Relaxed surfaces of OsSc2GeBa (P4/nmm)

Miller indices refer to the conventional cell with roughly a = 4.7 Å, c = 11.2 Å. A slab's termination, or an adsorbate's site, needn't be the most stable one. Unless it was free, the lattice is the bulk crystal's, which may come from another functional.

A (001) slab (2 Ba, 2 Ge, 2 Os and 4 Sc atoms), relaxed in r2SCAN:
10
Lattice="4.6457 0 0 0 4.6457 0 0 0 24.6356" pbc="T T F"
Ba 3.484 3.484 7.895
Ge 1.161 1.161 9.092
Sc 3.484 1.161 10.802
Sc 1.161 3.484 10.802
Os 1.161 1.161 12.345
Os 3.484 3.484 12.29
Sc 3.484 1.161 13.834
Sc 1.161 3.484 13.834
Ge 3.484 3.484 15.543
Ba 1.161 1.161 16.74

A (001) slab with Ba2 beyond the crystal's formula (6 Ba, 4 Ge, 4 Os and 8 Sc atoms), relaxed in r2SCAN:
22
Lattice="4.6457 0 0 0 9.2913 0 0 0 29.4471" pbc="T T F"
Ba 1.161 3.496 8.123
Ba 3.484 0.984 10.294
Ba 3.484 5.987 10.3
Ge 1.161 3.477 11.404
Ge 1.161 8.136 11.6
Sc 1.161 1.176 13.22
Sc 3.484 3.482 13.173
Sc 1.161 5.789 13.194
Sc 3.484 8.131 13.242
Os 3.484 1.173 14.707
Os 1.161 3.472 14.74
Os 3.484 5.795 14.692
Os 1.161 8.142 14.755
Sc 3.484 3.47 16.227
Sc 1.161 5.806 16.205
Sc 1.161 1.163 16.274
Sc 3.484 8.148 16.253
Ge 3.484 5.801 17.847
Ge 3.484 1.168 18.043
Ba 1.161 7.95 19.147
Ba 1.161 3.662 19.154
Ba 3.484 1.15 21.324

A (001) slab with Ba2Os2Sc4 beyond the crystal's formula (8 Ba, 6 Ge, 8 Os and 16 Sc atoms), relaxed in r2SCAN:
38
Lattice="4.6457 0 0 0 9.2913 0 0 0 35.8769" pbc="T T F"
Ba 3.484 0.935 7.737
Ba 3.484 6.042 7.735
Ge 1.161 8.133 9.077
Sc 3.484 8.134 10.836
Sc 1.161 1.187 10.858
Sc 3.484 3.488 10.888
Sc 1.161 5.792 10.859
Os 3.484 1.176 12.33
Os 3.484 5.802 12.33
Os 1.161 3.489 12.397
Os 1.161 8.134 12.365
Sc 1.161 1.158 13.883
Sc 3.484 3.489 13.902
Sc 1.161 5.818 13.884
Sc 3.484 8.135 13.87
Ge 3.484 1.159 15.576
Ge 3.484 5.82 15.58
Ba 1.161 3.485 16.803
Ba 1.161 8.133 16.791
Ba 3.484 1.161 19.074
Ba 3.484 5.804 19.086
Ge 1.161 3.487 20.301
Ge 1.161 8.117 20.297
Sc 1.161 1.157 21.975
Sc 3.484 3.487 21.994
Sc 1.161 5.802 22.007
Sc 3.484 8.119 21.993
Os 3.484 1.157 23.48
Os 1.161 3.47 23.547
Os 3.484 5.803 23.512
Os 1.161 8.135 23.547
Sc 1.161 1.158 24.989
Sc 3.484 3.459 25.019
Sc 1.161 5.803 25.041
Sc 3.484 8.145 25.018
Ge 3.484 5.804 26.8
Ba 1.161 3.711 28.14
Ba 1.161 7.895 28.142
